Relaxed structures from a DFT study of CH4 adsorbed on diamond(100)-(2×1), with one H on each dimer atom

They can include metastable forms and reference structures, such as a clean host or a free molecule. Learned potentials proposed many of the starting structures, and made any amorphous part.

A slab (C129H36), relaxed in r2SCAN+rVV10 with the first 64 atoms held:
165
Lattice="10.0616 0 0 0 10.0616 0 0 0 25" pbc="T T F"
H 0 0.053 5.001
H 2.515 0.054 5
H 5.031 0.055 5
H 7.546 0.054 5
H 0 2.539 5.028
H 2.516 2.54 5.028
H 5.031 2.541 5.029
H 7.546 2.54 5.028
H 0 5.085 5
H 2.516 5.085 5
H 5.031 5.085 5.001
H 7.546 5.085 5
H 0 7.57 5.028
H 2.517 7.57 5.029
H 5.031 7.57 5.028
H 7.545 7.57 5.029
C 0 0.473 6.012
C 2.515 0.473 6.011
C 5.031 0.474 6.012
C 7.546 0.473 6.011
C 0 2.096 6.029
C 2.515 2.097 6.029
C 5.031 2.097 6.03
C 7.546 2.097 6.029
C 0 5.504 6.012
C 2.515 5.504 6.012
C 5.031 5.504 6.012
C 7.546 5.504 6.012
C 0 7.127 6.03
C 2.516 7.127 6.03
C 5.031 7.127 6.029
C 7.546 7.127 6.03
C 1.258 0.11 6.818
C 3.773 0.11 6.818
C 6.288 0.11 6.818
C 8.804 0.11 6.818
C 1.258 2.446 6.843
C 3.773 2.446 6.844
C 6.289 2.446 6.844
C 8.804 2.446 6.843
C 1.258 5.141 6.818
C 3.773 5.141 6.819
C 6.288 5.141 6.819
C 8.804 5.141 6.818
C 1.258 7.477 6.843
C 3.774 7.477 6.843
C 6.288 7.477 6.843
C 8.804 7.477 6.843
C 1.258 3.808 7.638
C 3.773 3.808 7.638
C 6.289 3.808 7.638
C 8.804 3.808 7.638
C 1.258 8.839 7.638
C 3.773 8.839 7.638
C 6.288 8.839 7.638
C 8.804 8.839 7.638
C 1.258 1.258 7.823
C 3.773 1.258 7.823
C 6.288 1.258 7.823
C 8.804 1.258 7.823
C 1.258 6.289 7.823
C 3.773 6.289 7.824
C 6.288 6.289 7.824
C 8.804 6.289 7.823
C 0 3.809 8.563
C 2.515 3.809 8.563
C 5.031 3.808 8.563
C 7.546 3.809 8.563
C 0 8.839 8.563
C 2.515 8.839 8.563
C 5.031 8.839 8.563
C 7.546 8.839 8.563
C 0 1.261 8.675
C 2.515 1.261 8.675
C 5.031 1.261 8.675
C 7.546 1.261 8.675
C 0 6.292 8.675
C 2.515 6.292 8.675
C 5.031 6.292 8.675
C 7.546 6.292 8.675
C 0 2.556 9.457
C 2.515 2.556 9.457
C 5.031 2.556 9.457
C 7.546 2.556 9.457
C 0 7.587 9.456
C 2.515 7.587 9.457
C 5.031 7.587 9.457
C 7.546 7.587 9.456
C 0 0.008 9.568
C 2.515 0.008 9.569
C 5.031 0.008 9.569
C 7.546 0.008 9.568
C 0 5.039 9.569
C 2.515 5.039 9.569
C 5.031 5.039 9.569
C 7.546 5.039 9.569
C 1.258 2.558 10.308
C 3.773 2.558 10.308
C 6.288 2.558 10.308
C 8.804 2.558 10.308
C 1.258 7.589 10.308
C 3.773 7.589 10.308
C 6.289 7.589 10.308
C 8.804 7.589 10.308
C 1.258 0.009 10.494
C 3.773 0.009 10.494
C 6.288 0.009 10.494
C 8.804 0.009 10.494
C 1.258 5.04 10.494
C 3.773 5.04 10.494
C 6.289 5.04 10.494
C 8.804 5.04 10.494
C 1.258 1.371 11.289
C 3.773 1.371 11.289
C 6.289 1.371 11.289
C 8.804 1.371 11.289
C 1.258 3.707 11.313
C 3.773 3.707 11.313
C 6.289 3.707 11.313
C 8.804 3.707 11.313
C 1.258 6.402 11.289
C 3.773 6.402 11.289
C 6.289 6.402 11.289
C 8.804 6.402 11.289
C 1.258 8.738 11.312
C 3.773 8.738 11.313
C 6.289 8.738 11.313
C 8.804 8.738 11.312
C 0 1.721 12.102
C 2.515 1.721 12.102
C 5.031 1.721 12.102
C 7.546 1.721 12.102
C 0 3.344 12.12
C 2.515 3.344 12.12
C 5.031 3.344 12.12
C 7.546 3.344 12.12
C 0 6.753 12.102
C 2.515 6.753 12.102
C 5.031 6.752 12.103
C 7.546 6.753 12.102
C 0 8.376 12.118
C 2.515 8.376 12.119
C 5.031 8.375 12.12
C 7.547 8.375 12.119
H 0 1.28 13.105
H 2.515 1.28 13.105
H 5.031 1.28 13.105
H 7.546 1.28 13.105
H 0 3.764 13.131
H 2.515 3.763 13.131
H 5.031 3.763 13.131
H 7.546 3.763 13.131
H -0.001 6.313 13.105
H 2.516 6.309 13.104
H 5.031 6.311 13.105
H 7.547 6.311 13.105
H -0.001 8.796 13.128
H 2.515 8.796 13.13
H 5.03 8.795 13.131
H 7.548 8.795 13.131
H 1.382 7.49 15.123
H 9.732 7.759 15.51
H 0.834 9.095 15.649
C 0.693 8.023 15.776
H 0.884 7.751 16.812

A slab (C129H36), relaxed in r2SCAN+rVV10 with the first 64 atoms held:
165
Lattice="10.0616 0 0 0 10.0616 0 0 0 25" pbc="T T F"
H 0 0.053 5.001
H 2.515 0.054 5
H 5.031 0.055 5
H 7.546 0.054 5
H 0 2.539 5.028
H 2.516 2.54 5.028
H 5.031 2.541 5.029
H 7.546 2.54 5.028
H 0 5.085 5
H 2.516 5.085 5
H 5.031 5.085 5.001
H 7.546 5.085 5
H 0 7.57 5.028
H 2.517 7.57 5.029
H 5.031 7.57 5.028
H 7.545 7.57 5.029
C 0 0.473 6.012
C 2.515 0.473 6.011
C 5.031 0.474 6.012
C 7.546 0.473 6.011
C 0 2.096 6.029
C 2.515 2.097 6.029
C 5.031 2.097 6.03
C 7.546 2.097 6.029
C 0 5.504 6.012
C 2.515 5.504 6.012
C 5.031 5.504 6.012
C 7.546 5.504 6.012
C 0 7.127 6.03
C 2.516 7.127 6.03
C 5.031 7.127 6.029
C 7.546 7.127 6.03
C 1.258 0.11 6.818
C 3.773 0.11 6.818
C 6.288 0.11 6.818
C 8.804 0.11 6.818
C 1.258 2.446 6.843
C 3.773 2.446 6.844
C 6.289 2.446 6.844
C 8.804 2.446 6.843
C 1.258 5.141 6.818
C 3.773 5.141 6.819
C 6.288 5.141 6.819
C 8.804 5.141 6.818
C 1.258 7.477 6.843
C 3.774 7.477 6.843
C 6.288 7.477 6.843
C 8.804 7.477 6.843
C 1.258 3.808 7.638
C 3.773 3.808 7.638
C 6.289 3.808 7.638
C 8.804 3.808 7.638
C 1.258 8.839 7.638
C 3.773 8.839 7.638
C 6.288 8.839 7.638
C 8.804 8.839 7.638
C 1.258 1.258 7.823
C 3.773 1.258 7.823
C 6.288 1.258 7.823
C 8.804 1.258 7.823
C 1.258 6.289 7.823
C 3.773 6.289 7.824
C 6.288 6.289 7.824
C 8.804 6.289 7.823
C 0 3.809 8.563
C 2.515 3.809 8.563
C 5.031 3.808 8.563
C 7.546 3.809 8.563
C 0 8.839 8.563
C 2.515 8.839 8.563
C 5.031 8.839 8.563
C 7.546 8.839 8.563
C 0 1.261 8.675
C 2.515 1.261 8.675
C 5.031 1.261 8.675
C 7.546 1.261 8.675
C 0 6.292 8.675
C 2.515 6.292 8.675
C 5.031 6.292 8.675
C 7.546 6.292 8.675
C 0 2.556 9.457
C 2.515 2.556 9.457
C 5.031 2.556 9.457
C 7.546 2.556 9.457
C 0 7.587 9.457
C 2.515 7.587 9.457
C 5.031 7.587 9.457
C 7.546 7.587 9.457
C 0 0.008 9.569
C 2.515 0.008 9.569
C 5.031 0.008 9.569
C 7.546 0.008 9.569
C 0 5.039 9.569
C 2.515 5.039 9.569
C 5.031 5.039 9.569
C 7.546 5.039 9.569
C 1.258 2.558 10.308
C 3.773 2.558 10.308
C 6.288 2.558 10.308
C 8.804 2.558 10.308
C 1.258 7.589 10.308
C 3.773 7.589 10.308
C 6.289 7.589 10.308
C 8.804 7.589 10.308
C 1.258 0.009 10.494
C 3.773 0.009 10.494
C 6.288 0.009 10.494
C 8.804 0.009 10.494
C 1.258 5.04 10.494
C 3.773 5.04 10.494
C 6.289 5.04 10.494
C 8.804 5.04 10.494
C 1.258 1.371 11.289
C 3.773 1.371 11.289
C 6.288 1.371 11.289
C 8.804 1.371 11.289
C 1.258 3.707 11.313
C 3.773 3.707 11.313
C 6.288 3.707 11.313
C 8.804 3.707 11.313
C 1.258 6.402 11.289
C 3.773 6.402 11.288
C 6.289 6.402 11.288
C 8.804 6.402 11.289
C 1.258 8.738 11.313
C 3.773 8.738 11.313
C 6.288 8.738 11.313
C 8.804 8.738 11.313
C 0 1.722 12.102
C 2.515 1.722 12.102
C 5.031 1.722 12.103
C 7.546 1.722 12.102
C 0 3.344 12.119
C 2.515 3.344 12.119
C 5.031 3.345 12.12
C 7.546 3.344 12.119
C 0 6.752 12.102
C 2.515 6.752 12.102
C 5.031 6.751 12.101
C 7.546 6.752 12.102
C 0 8.375 12.12
C 2.515 8.375 12.12
C 5.031 8.374 12.119
C 7.546 8.375 12.12
H 0 1.281 13.105
H 2.515 1.281 13.105
H 5.031 1.281 13.105
H 7.546 1.281 13.105
H 0 3.764 13.131
H 2.514 3.764 13.13
H 5.032 3.765 13.13
H 7.546 3.764 13.131
H 0 6.311 13.105
H 2.515 6.311 13.104
H 5.031 6.31 13.102
H 7.545 6.311 13.104
H 0 8.794 13.131
H 2.515 8.794 13.131
H 5.031 8.793 13.131
H 7.546 8.794 13.131
H 3.686 4.91 15.101
H 5.333 5.403 15.545
H 4.034 6.612 15.469
C 4.274 5.582 15.724
H 4.046 5.401 16.772

A slab (C129H36), relaxed in r2SCAN+rVV10 with the first 64 atoms held:
165
Lattice="10.0616 0 0 0 10.0616 0 0 0 25" pbc="T T F"
H 0 0.053 5.001
H 2.515 0.054 5
H 5.031 0.055 5
H 7.546 0.054 5
H 0 2.539 5.028
H 2.516 2.54 5.028
H 5.031 2.541 5.029
H 7.546 2.54 5.028
H 0 5.085 5
H 2.516 5.085 5
H 5.031 5.085 5.001
H 7.546 5.085 5
H 0 7.57 5.028
H 2.517 7.57 5.029
H 5.031 7.57 5.028
H 7.545 7.57 5.029
C 0 0.473 6.012
C 2.515 0.473 6.011
C 5.031 0.474 6.012
C 7.546 0.473 6.011
C 0 2.096 6.029
C 2.515 2.097 6.029
C 5.031 2.097 6.03
C 7.546 2.097 6.029
C 0 5.504 6.012
C 2.515 5.504 6.012
C 5.031 5.504 6.012
C 7.546 5.504 6.012
C 0 7.127 6.03
C 2.516 7.127 6.03
C 5.031 7.127 6.029
C 7.546 7.127 6.03
C 1.258 0.11 6.818
C 3.773 0.11 6.818
C 6.288 0.11 6.818
C 8.804 0.11 6.818
C 1.258 2.446 6.843
C 3.773 2.446 6.844
C 6.289 2.446 6.844
C 8.804 2.446 6.843
C 1.258 5.141 6.818
C 3.773 5.141 6.819
C 6.288 5.141 6.819
C 8.804 5.141 6.818
C 1.258 7.477 6.843
C 3.774 7.477 6.843
C 6.288 7.477 6.843
C 8.804 7.477 6.843
C 1.258 3.808 7.638
C 3.773 3.808 7.638
C 6.289 3.808 7.638
C 8.804 3.808 7.638
C 1.258 8.839 7.638
C 3.773 8.839 7.638
C 6.288 8.839 7.638
C 8.804 8.839 7.638
C 1.258 1.258 7.823
C 3.773 1.258 7.823
C 6.288 1.258 7.823
C 8.804 1.258 7.823
C 1.258 6.289 7.823
C 3.773 6.289 7.824
C 6.288 6.289 7.824
C 8.804 6.289 7.823
C 0 3.809 8.563
C 2.515 3.809 8.563
C 5.031 3.808 8.563
C 7.546 3.809 8.563
C 0 8.839 8.563
C 2.515 8.839 8.563
C 5.031 8.839 8.563
C 7.546 8.839 8.563
C 0 1.261 8.675
C 2.515 1.261 8.675
C 5.031 1.261 8.675
C 7.546 1.261 8.675
C 0 6.292 8.675
C 2.515 6.292 8.675
C 5.031 6.292 8.675
C 7.546 6.292 8.675
C 0 2.556 9.457
C 2.515 2.556 9.457
C 5.031 2.556 9.457
C 7.546 2.556 9.457
C 0 7.587 9.457
C 2.515 7.587 9.457
C 5.031 7.587 9.457
C 7.546 7.587 9.456
C 0 0.008 9.569
C 2.515 0.008 9.569
C 5.031 0.008 9.569
C 7.546 0.008 9.569
C 0 5.039 9.569
C 2.515 5.039 9.569
C 5.031 5.039 9.569
C 7.546 5.039 9.569
C 1.258 2.558 10.308
C 3.773 2.558 10.308
C 6.288 2.558 10.308
C 8.804 2.558 10.308
C 1.258 7.589 10.308
C 3.773 7.589 10.308
C 6.289 7.589 10.308
C 8.804 7.589 10.308
C 1.258 0.009 10.494
C 3.773 0.009 10.494
C 6.289 0.009 10.494
C 8.804 0.009 10.494
C 1.258 5.04 10.494
C 3.773 5.04 10.494
C 6.289 5.04 10.494
C 8.804 5.04 10.494
C 1.258 1.371 11.289
C 3.773 1.371 11.289
C 6.289 1.371 11.289
C 8.804 1.371 11.289
C 1.258 3.707 11.313
C 3.773 3.707 11.313
C 6.289 3.707 11.313
C 8.804 3.707 11.313
C 1.258 6.402 11.289
C 3.773 6.402 11.289
C 6.288 6.402 11.289
C 8.804 6.402 11.289
C 1.258 8.738 11.313
C 3.773 8.738 11.313
C 6.288 8.738 11.313
C 8.804 8.738 11.313
C 0 1.721 12.102
C 2.515 1.721 12.103
C 5.031 1.721 12.103
C 7.546 1.721 12.102
C 0 3.344 12.12
C 2.515 3.344 12.12
C 5.031 3.344 12.12
C 7.546 3.344 12.12
C 0 6.752 12.102
C 2.516 6.752 12.103
C 5.031 6.752 12.102
C 7.546 6.752 12.102
C 0 8.375 12.12
C 2.516 8.375 12.12
C 5.031 8.375 12.119
C 7.546 8.375 12.119
H 0 1.28 13.105
H 2.515 1.28 13.105
H 5.031 1.28 13.105
H 7.546 1.28 13.105
H 0 3.764 13.131
H 2.515 3.764 13.131
H 5.031 3.764 13.131
H 7.546 3.764 13.131
H 0 6.311 13.105
H 2.516 6.311 13.105
H 5.031 6.311 13.104
H 7.547 6.308 13.103
H 0 8.794 13.131
H 2.516 8.795 13.131
H 5.032 8.794 13.13
H 7.546 8.796 13.13
H 6.464 7.42 15.039
H 4.745 7.538 15.458
C 5.759 7.693 15.822
H 5.895 8.741 16.082
H 5.93 7.075 16.7
